Relaxed structures: amorphous Al51Ba39Hf10 oxide

A learned potential made each cell by melting and quenching, and DFT then relaxed it at 0 K.

A cell of the glass, with its volume free (Al22Ba17Hf4O58), relaxed in r2SCAN+rVV10:
101
Lattice="11.8297 0 0 0 11.8297 0 0 0 11.8297" pbc="T T T"
Ba 10.698 4.443 0.114
O 5.898 1.095 0.48
Ba 3.894 8.375 0.828
Ba 4.018 3.483 0.878
Al 6.363 5.857 0.87
O 0.588 6.826 0.902
O 6.372 10.356 1.059
O 6.75 7.583 1.243
Hf 11.793 1.301 1.304
Ba 11.204 9.444 1.314
O 4.05 11.321 1.313
O 1.208 11.592 1.32
O 10.142 0.11 1.451
O 10.003 2.684 1.885
Hf 5.804 0.317 2.338
O 6.062 4.966 2.321
Al 2.613 11.21 2.324
Al 0.884 6.032 2.421
Al 9.275 1.199 2.532
O 2.138 4.78 2.549
Hf 6.937 9.123 2.698
O 7.589 1.1 2.842
O 4.754 1.954 2.812
O 0.779 2.415 2.768
O 11.135 5.228 2.78
O 2.368 9.533 2.772
Ba 8.593 6.313 3.214
O 8.827 9.465 3.219
O 1.429 7.116 3.675
O 6.017 10.654 3.723
Hf 10.661 3.431 3.752
Al 1.679 3.578 3.76
O 2.801 0.259 3.871
O 6.432 7.771 3.992
O 11.534 9.333 3.964
O 10.084 1.377 4.111
Al 1.401 8.82 4.058
Al 3.794 1.665 4.247
Ba 6.62 3.517 4.256
Ba 4.049 6.169 4.527
O 9.145 4.233 4.643
Al 9.909 9.169 4.648
O 3.064 3.155 4.694
O 0.39 3.799 4.975
O 9.344 7.63 5.202
Ba 7.957 0.032 5.258
Ba 0.302 0.169 5.309
O 5.09 1.225 5.327
Ba 11.574 6.459 5.699
O 1.912 9.216 5.69
Ba 4.24 10.539 5.837
O 9.914 10.361 5.942
O 4.407 8.058 6.147
O 5.703 5.198 6.257
O 7.397 2.196 6.418
Ba 6.878 7.491 6.605
O 2.096 6.522 6.742
Al 5.782 1.859 6.781
Al 2.787 8.102 6.855
O 10.698 0.836 7.266
Ba 9.515 3.111 7.386
O 4.768 2.994 7.641
O 11.173 5.042 7.618
Al 9.985 11.106 7.555
Ba 1.839 4.241 7.764
Al 5.377 4.679 7.912
O 5.473 0.579 7.972
O 8.302 11.345 8.084
O 5.973 9.704 8.236
O 2.569 1.13 8.287
O 3.059 9.201 8.255
Al 6.656 11.242 8.619
Al 4.121 1.676 8.697
O 10.927 10.337 8.803
O 6.814 4.995 8.868
O 4.006 5.209 8.894
Al 10.654 5.839 9.058
O 9.999 7.483 9.092
Al 4.553 9.179 9.179
Ba 1.636 11.035 9.609
O 9.474 4.679 9.702
O 5.163 7.697 9.84
Al 10.682 8.932 9.83
Al 7.799 4.411 10.173
O 0.207 5.778 10.15
Al 4.186 6.298 10.219
O 4.64 2.11 10.285
O 6.603 11.731 10.315
O 7.642 2.648 10.404
Ba 7.652 7.91 10.529
Ba 9.384 0.26 10.642
O 4.295 10.242 10.604
Al 6.27 1.66 10.707
O 0.392 8.678 10.66
O 2.723 7.01 10.868
Al 1.009 7.06 11.019
O 9.574 9.524 11.078
O 11.673 1.923 11.347
O 7.733 5.354 11.691
O 4.9 5.718 11.742
Al 5.334 11.193 11.673

A cell of the glass, with its volume free (Al22Ba17Hf4O58), relaxed in r2SCAN+rVV10:
101
Lattice="11.6593 0 0 0 11.6593 0 0 0 11.6593" pbc="T T T"
Ba 5.047 3.88 0.199
Hf 11.491 8.517 0.199
Al 7.867 9.547 0.258
Al 7.594 6.458 0.371
O 9.818 3.375 0.604
O 1.789 8.962 0.687
Al 2.185 1.749 0.772
Al 10.809 1.937 0.878
O 1.821 0.069 0.989
O 7.544 8.05 1.095
O 0.723 2.66 1.193
O 8.141 10.981 1.302
Al 8.157 3.574 1.374
O 3.263 5.701 1.562
O 3.615 2.131 1.664
O 7.878 5.298 1.702
O 10.84 9.924 1.832
O 11.291 7.341 1.894
O 6.773 2.531 2.034
Ba 5.493 11.592 2.005
Al 9.629 11.139 2.141
O 10.307 1.107 2.346
Ba 10.903 4.812 2.86
Ba 2.357 7.734 2.981
Al 10.755 8.61 3.032
O 8.941 3.224 3.218
O 3.752 10.091 3.306
Ba 3.352 3.895 3.472
Ba 1.376 11.213 3.491
Al 7.258 2.787 3.71
Ba 6.987 6.801 3.667
O 9.171 8.458 3.759
O 9.29 11.189 3.906
Al 9.465 1.451 3.958
O 6.569 9.922 3.999
O 0.33 8.949 4.214
Al 8.273 9.845 4.441
O 1.059 3.656 4.579
O 6.424 3.976 4.639
O 4.472 7.582 4.599
O 7.836 1.523 4.745
Hf 4.831 9.565 4.962
O 2.146 6.2 5.099
O 10.63 1.734 5.222
O 4.371 2.034 5.384
O 10.815 5.597 5.452
Al 0.551 2.312 5.63
Al 3.746 6.494 5.793
O 1.69 1.003 5.874
Al 5.297 3.437 5.894
O 4.325 4.868 5.987
Hf 0.868 5.093 6.149
O 7.885 6.783 6.084
Ba 10.517 8.048 6.169
O 8.445 9.583 6.192
O 3.735 10.815 6.162
Al 3.405 0.887 6.281
Ba 8.704 4.283 6.46
O 5.843 8.926 6.571
Al 7.402 8.267 6.872
Ba 8.761 0.415 7.032
O 0.486 3.343 7.066
O 3.706 7.142 7.378
O 6.027 3.143 7.459
O 3.733 1.244 8.041
O 1.077 6.283 7.987
Ba 1.551 10.21 8.089
O 6.599 0.379 8.302
Al 5.528 1.72 8.328
Ba 5.599 5.618 8.537
O 10.165 7.219 8.525
O 7.391 8.003 8.63
O 10.656 11.307 8.647
O 8.18 5.24 8.723
Al 2.64 6.958 8.74
Ba 5.253 9.858 8.847
O 9.154 2.572 9.014
Ba 0.055 2.105 9.153
Al 11.417 6.266 9.225
Al 8.606 6.912 9.229
O 2.724 8.559 9.432
O 11.056 4.625 9.752
Al 3.502 1.22 9.858
O 3.324 5.818 9.893
O 5.124 1.884 10.072
Hf 9.07 4.155 10.172
O 3.051 11.218 10.223
Al 10.533 10.897 10.333
O 0.432 10.153 10.61
Ba 7.629 0.936 10.696
O 2.372 2.245 10.703
O 0.348 7.059 10.663
O 8.933 6.342 10.887
O 9.548 9.557 11.046
O 6.11 6.155 11.151
O 6.396 10.142 11.152
O 10.467 0.743 11.285
O 7.525 3.482 11.302
Al 1.953 10.496 11.44
Ba 1.585 4.903 11.487
Ba 4.241 7.696 11.618

A cell of the glass, with its volume free (Al22Ba16Hf5O59), relaxed in r2SCAN+rVV10:
102
Lattice="11.7609 0 0 0 11.7609 0 0 0 11.7609" pbc="T T T"
O 10.839 8.618 0.01
O 6.647 1.089 0.161
Al 3.041 6.255 0.156
O 8.659 3.043 0.35
O 1.445 6.971 0.474
O 5.792 9.851 0.523
Al 4.294 3.138 0.622
O 3.336 4.626 0.65
O 11.464 1.287 0.706
O 4.042 7.369 1.098
Hf 7.383 11.143 1.071
O 5.881 3.611 1.274
O 1.305 9.813 1.49
O 3.426 2.008 1.599
Hf 10.105 2.419 1.65
O 11.018 4.232 1.629
Ba 3.709 11.312 1.795
O 8.685 0.781 1.945
O 7.576 6.718 1.946
Hf 6.994 2.16 2.157
O 7.975 9.654 2.391
Ba 1.53 3.511 2.483
O 6.181 0.306 2.553
Ba 10.99 10.86 2.693
Ba 5.317 5.466 2.926
Ba 2.116 7.918 2.987
Al 7.402 8.116 3.027
O 8.615 3.214 3.059
Ba 9.626 5.68 3.31
O 10.827 1.755 3.509
O 5.724 8.168 3.589
O 2.797 5.553 3.733
O 6.052 2.738 3.91
O 8.447 7.7 4.379
O 3.124 11.223 4.376
Al 9.563 2.54 4.451
O 0.807 9.458 4.67
Ba 6.937 11.158 4.806
Ba 3.561 1.844 5.088
O 1.531 3.586 5.249
O 10.195 4.014 5.162
Al 5.149 7.87 5.171
Al 2.313 10.054 5.325
O 8.378 1.815 5.49
Al 6.807 2.64 5.499
O 3.524 8.56 5.454
Hf 2.501 5.365 5.645
O 4.747 6.235 5.626
O 0.492 5.878 5.805
Al 11.755 4.159 5.927
Al 8.253 8.343 5.966
O 6.458 8.355 6.243
O 8.843 9.957 6.192
O 6.753 4.221 6.259
O 5.872 1.453 6.36
O 3.806 4.12 6.652
Al 5.317 5.037 6.805
Ba 11.439 8.498 6.865
O 9.03 7.29 7.146
O 2.101 9.782 7.119
O 5.5 10.673 7.132
Al 3.073 8.324 7.176
O 11.43 3.463 7.466
O 2.391 6.732 7.466
Al 5.129 0.543 7.634
O 3.466 1.055 7.668
Ba 8.888 4.641 7.66
Al 5.955 9.151 7.755
O 4.461 8.307 8.25
Ba 8.373 11.454 8.367
O 5.495 5.581 8.474
Al 8.732 7.949 8.755
O 7.267 8.931 8.826
Ba 3.117 3.282 8.96
Al 1.711 6.465 9.121
O 9.886 9.244 9.144
O 5.823 0.522 9.222
Al 11.714 3.431 9.154
Ba 2.463 11.184 9.226
Al 4.718 6.888 9.313
O 0.916 4.933 9.447
O 7.502 2.717 9.645
O 0.933 7.946 9.559
O 0.78 1.976 9.808
O 8.731 6.553 9.821
O 10.166 3.777 9.902
O 9.881 1.06 10.067
O 3.22 6.293 10.093
Al 6.183 1.738 10.377
Al 9.044 2.54 10.465
O 0.086 10.867 10.599
O 4.818 2.811 10.722
O 5.549 7.483 10.699
Al 10.296 9.928 10.709
Al 11.489 0.884 10.763
Ba 6.837 4.929 10.986
O 3.148 9.396 11.119
Ba 10.892 5.888 11.298
O 8.815 10.57 11.444
Hf 1.131 8.867 11.524
Ba 7.872 8.177 11.656
Al 4.641 8.629 11.74

A cell of the glass, with its volume free (Al22Ba17Hf4O58), relaxed in r2SCAN+rVV10:
101
Lattice="11.7128 0 0 0 11.7128 0 0 0 11.7128" pbc="T T T"
O 3.248 8.783 0.041
Ba 2.103 11.019 0.03
O 3.943 6.206 0.202
Al 4.912 9.428 0.337
Ba 5.376 1.512 0.35
Ba 2.334 4.023 0.432
O 8.089 1.596 0.5
Al 7.992 8.35 0.63
Ba 10.788 0.976 0.655
O 7.988 6.583 0.925
Al 7.726 4.824 0.959
O 11.586 10.328 1.502
O 1.499 1.623 1.649
O 10.85 7.618 1.64
O 6.17 4.591 1.75
O 8.852 3.83 1.868
O 8.621 9.306 1.968
O 5.021 9.363 2.103
O 3.746 0.068 2.189
Al 8.335 2.175 2.198
Ba 1.768 7.606 2.203
Al 10.399 9.25 2.23
O 4.02 2.901 2.447
Al 2.904 1.511 2.696
Ba 5.474 6.899 2.787
O 9.508 1.072 2.886
Al 5.644 3.439 2.919
O 6.739 2.046 2.988
Al 4.16 10.41 3.201
Ba 9.843 5.693 3.253
O 0.733 5.439 3.677
Ba 8.018 10.942 3.82
O 2.707 9.688 3.889
O 10.475 9.473 4.002
Ba 0.552 11.572 4.208
O 2.621 1.482 4.424
O 7.487 6.363 4.384
O 3.383 6.902 4.385
O 5.568 4.099 4.573
O 5.205 10.748 4.571
Ba 2.623 4.035 4.71
O 0.843 8.028 4.885
Al 2.58 8.343 5.023
O 9.093 3.997 5.143
Al 0.544 6.291 5.188
Ba 5.206 1.439 5.457
Al 10.793 8.51 5.453
Hf 7.338 4.568 5.572
O 10.609 6.734 5.661
Al 7.424 7.455 5.745
O 5.9 8.279 5.867
O 8.792 8.587 5.981
Al 5.515 9.961 6.109
O 1.432 5.474 6.43
O 6.998 10.798 6.541
O 9.657 11.272 6.592
O 2.874 8.416 6.711
O 0.474 0.488 6.894
Ba 9.82 2.311 6.947
O 7.2 2.995 6.851
Ba 4.343 6.279 6.923
O 7.304 6.113 6.957
Al 8.494 10.04 6.971
O 11.444 9.238 7.074
O 4.49 10.4 7.493
Al 11.119 11.02 7.547
O 2.706 3.462 7.771
O 5.024 1.517 7.93
Ba 9.626 6.56 8.006
Ba 2.59 0.83 8.245
O 11.007 4.416 8.185
Al 3.457 9.165 8.156
Al 6.278 2.662 8.311
Hf 1.361 4.904 8.381
Al 0.77 8.552 8.422
O 8.513 9.447 8.616
O 5.454 4.159 8.726
O 1.399 6.941 8.732
O 1.984 9.72 8.977
O 4.236 7.913 9.124
Al 3.836 3.648 9.167
Ba 6.36 11.083 9.241
O 10.765 11.009 9.301
O 7.249 1.856 9.526
O 3.133 5.261 9.548
O 11.132 8.332 9.592
Al 9.853 9.576 9.725
Al 10.825 4.064 9.942
O 0.817 3.91 10.17
O 9.906 2.649 10.268
Ba 6.121 6.194 10.317
O 3.6 2.505 10.46
Hf 2.888 7.146 10.549
O 10.216 5.59 10.618
Al 8.234 2.605 10.757
O 7.556 4.191 11.055
O 9.301 8.714 11.175
O 4.747 10.957 11.196
Hf 10.889 7.245 11.372
O 1.102 6.865 11.516
O 6.43 8.641 11.587

A cell of the glass, with its volume free (Al22Ba17Hf4O58), relaxed in r2SCAN+rVV10:
101
Lattice="11.8331 0 0 0 11.8331 0 0 0 11.8331" pbc="T T T"
Ba 7.213 1.716 0.072
O 11.029 11.263 0.139
O 4.899 5.462 0.249
Al 4.37 0.114 0.323
O 0.551 2.003 0.343
O 2.614 11.646 0.284
Al 10.644 2.351 0.473
Ba 2.8 8.874 0.492
O 10.566 4.1 0.63
O 9.728 8.77 0.887
Al 9.649 10.487 0.868
O 7.403 4.202 1.077
O 10.92 6.531 1.134
O 4.707 1.594 1.218
Al 0.137 5.116 1.181
Ba 3.052 3.79 1.264
Hf 9.035 5.421 1.258
O 4.961 10.595 1.282
Ba 7.076 8.829 1.537
O 0.618 8.991 1.63
O 9.666 1.692 1.778
Al 11.009 8.11 1.965
O 4.649 7.796 2.306
O 9.088 10.806 2.481
O 7.015 1.117 2.648
Ba 0.89 11.328 2.562
Al 8.692 0.622 2.741
O 0.906 4.715 2.728
O 8.17 6.732 2.702
Ba 5.765 5.498 2.818
Al 5.296 1.557 2.872
Al 4.737 10.517 3.051
O 9.793 4.829 3.246
O 3.138 9.81 3.483
O 10.558 7.807 3.617
O 4.544 0.282 3.811
O 5.265 3.025 3.786
O 3.437 5.638 3.781
Hf 3.428 7.798 3.845
Al 9.526 6.445 3.887
O 6.201 9.976 3.857
Ba 7.932 3.294 4.018
Al 1.693 5.508 4.107
O 1.526 7.269 4.303
O 9.009 0.829 4.452
O 11.295 10.548 4.751
Ba 11.423 3.091 4.87
O 1.216 0.881 5.099
Al 9.75 11.247 5.111
O 6.971 5.344 5.243
Ba 7.203 8.195 5.337
O 4.525 8.106 5.44
Ba 6.549 0.174 5.539
O 1.445 4.576 5.558
O 9.405 6.539 5.652
Ba 4.077 4.052 5.985
Ba 11.702 8.023 6.026
Al 0.248 11.619 5.972
Ba 3.299 10.742 6.052
O 8.638 10.397 6.232
Al 8.347 5.291 6.346
O 9.093 3.691 6.373
O 10.513 0.29 6.621
Al 4.474 7.699 7.14
O 0.982 10.58 7.156
O 4.819 6.01 7.434
Al 9.441 11.158 7.646
O 3.044 8.51 7.668
O 5.238 11.352 7.709
O 6.125 8.15 7.785
O 7.811 5.634 7.981
Al 6.311 6.422 8.325
O 4.741 2.191 8.412
O 8.525 0.379 8.707
Ba 8.289 3.024 8.673
O 0.707 6.999 8.699
Al 1.253 10.895 8.847
Al 4.43 0.518 8.917
O 10.094 10.164 8.933
O 2.702 0.09 9.073
Al 2.089 8.03 9.052
Ba 1.177 4.663 9.413
Ba 6.753 10.118 9.401
O 0.218 0.33 9.606
O 3.644 4.706 9.603
Al 4.522 3.225 9.809
O 1.349 9.454 9.822
O 5.949 6.369 10.024
O 3.193 7.395 10.277
Hf 10.074 11.823 10.283
O 6.183 3.623 10.418
Ba 10.859 8.072 10.436
O 5.137 0.133 10.546
Al 4.266 6.064 10.505
O 3.16 2.371 10.702
O 9.791 1.94 10.778
Hf 1.72 1.043 10.886
Al 6.586 5.17 11.376
O 8.491 11.009 11.43
O 8.088 6.223 11.532
O 1.359 5.165 11.798

A cell of the glass, with its volume free (Al22Ba17Hf5O60), relaxed in r2SCAN+rVV10:
104
Lattice="11.7225 0 0 0 11.7225 0 0 0 11.7225" pbc="T T T"
O 8.029 0.282 0.122
O 10.967 7.377 0.233
O 7.905 3.043 0.438
Ba 3.337 3.226 0.395
O 11.157 4.137 0.375
O 6.126 8.241 0.411
Al 6.853 1.54 0.465
O 4.073 6.613 0.72
Ba 8.706 9.507 0.746
Hf 9.884 5.871 0.84
Al 0.958 7.384 1.002
Al 2.845 11.032 1.074
O 1.114 10.705 1.218
O 1.493 5.753 1.401
Ba 10.181 1.405 1.47
O 8.142 6.525 1.531
O 2.869 0.955 1.684
O 3.824 9.641 1.697
Al 0.396 4.518 1.855
Al 6.664 7.528 1.905
O 6.083 1.442 1.994
O 1.013 3.036 2.459
Ba 6.671 4.163 2.548
Al 4.004 6.175 2.452
O 0.616 8.249 2.508
O 10.731 5.318 2.646
O 10.133 10.356 2.592
O 4.001 4.436 2.733
O 7.452 8.756 2.847
Al 1.657 1.433 2.858
O 5.713 6.518 2.909
Hf 0.343 10.198 3.016
O 0.171 0.568 3.241
Al 3.548 9.116 3.332
O 3.186 7.383 3.534
Al 6.067 0.868 3.631
O 9.379 2.113 3.771
O 2.417 10.419 3.765
O 7.102 11.227 4.149
Ba 9.016 6.898 4.238
Al 6.621 9.52 4.162
O 4.915 9.402 4.322
O 2.209 1.527 4.534
O 6.562 2.339 4.504
O 4.658 0.592 4.614
O 8.103 4.584 4.742
Al 8.211 2.836 4.837
Ba 0.984 7.056 4.87
Ba 9.598 11.392 4.94
Al 3.06 11.695 4.862
Ba 11.592 2.826 4.956
Ba 4.017 3.276 5.082
O 0.129 9.84 5.194
O 7.141 8.517 5.514
Ba 4.531 7.874 6.319
O 8.501 2.181 6.442
O 0.558 5.016 6.356
O 2.777 11.064 6.442
Ba 6.459 0.15 6.693
O 9.131 7.114 6.782
Hf 1.126 10.056 6.947
Al 7.973 8.402 7.032
Ba 7.373 5.017 7.131
O 1.972 8.289 7.069
O 4.336 4.933 7.169
O 8.568 10.01 7.316
O 10.297 0.34 7.525
O 9.795 4.191 7.741
Al 11.551 4.295 7.73
O 5.272 9.862 7.682
O 11.694 2.509 7.787
O 5.411 2.368 8.033
Hf 9.583 2.113 8.106
O 2.755 2.485 8.133
O 11.293 9.405 8.213
Al 4.105 3.6 8.332
Al 9.937 10.52 8.264
O 7.033 7.752 8.428
O 1.32 11.654 8.579
Al 1.293 1.709 8.694
O 7.84 1.124 9.043
Ba 10.259 6.979 8.97
Ba 3.936 11.685 8.999
Ba 2.521 6.358 9.134
Al 5.965 9.056 9.053
Al 6.477 2.281 9.387
O 0.252 4.866 9.366
O 7.377 3.764 9.462
O 4.617 8.1 9.786
O 4.13 4.42 9.899
O 6.669 10.325 10
O 9.533 10.655 9.976
O 9.982 2.736 10.134
Al 7.961 11.449 10.166
O 1.044 2.257 10.399
Al 11.57 3.518 10.482
Ba 6.123 6.003 10.596
Ba 0.598 10.196 10.58
Al 8.612 3.706 10.691
O 9.012 5.407 10.816
O 5.716 1.751 10.86
O 3.279 10.54 11.146
O 1.978 8.023 11.416
Hf 4.031 8.515 11.698
